Computed properties of Ti2NCl (P-3m1)

The formula and the starting structure were drawn at random, so another structure may well be more stable.

Method
The geometry is from PBEsol (VASP, 520 eV cutoff) under symmetry constraints. Values from the machine-learned potential MACE-MPA-0 follow a separate relaxation.

Computing times, on virtual CPUs of a shared server
Method | k-points | One run
PBEsol (VASP) | 15×15×7 | 64 s on 1 CPU
MACE-MPA-0 | n/a | under 1 s on 1 CPU
One run is the wall time to compute the 4-atom cell from scratch, at fixed geometry with those k-points, plus any analysis of its bands, orbitals and charges, which differs between methods.

The density of states is a broadened average over interpolated bands, and can be 20% or more from the value at the Fermi level itself. The Fermi velocity is from interpolated bands, which at times puts it 10 to 20% too low.

Structure
Trigonal, P-3m1 (No. 164), with a = 3.037 Å, c = 6.256 Å
N 1b (0, 0, 1/2)
Cl 1a (0, 0, 0)
Ti 2d (2/3, 1/3, 0.323)

Stability
At 0 K, PBEsol finds no imaginary vibration at the zone centre.

Properties
Formation energy (eV/atom): PBEsol gives −1.416, MACE-MPA-0 gives −1.323
Volume per atom (Å³): PBEsol gives 12.50, MACE-MPA-0 gives 12.88
Bulk modulus (GPa): PBEsol gives 138, MACE-MPA-0 gives 108
Density of states at E_F (states/eV per atom): PBEsol gives 0.71
Shear modulus (GPa): PBEsol gives 73, MACE-MPA-0 gives 61
Debye temperature from elasticity (K): PBEsol gives 554, MACE-MPA-0 gives 510
Highest phonon at Γ (cm⁻¹): PBEsol gives 585, MACE-MPA-0 gives 513
Mean Fermi velocity (10⁵ m/s): PBEsol gives 2.0

It has no band gap in PBEsol, and the states at the Fermi level are mainly Ti d.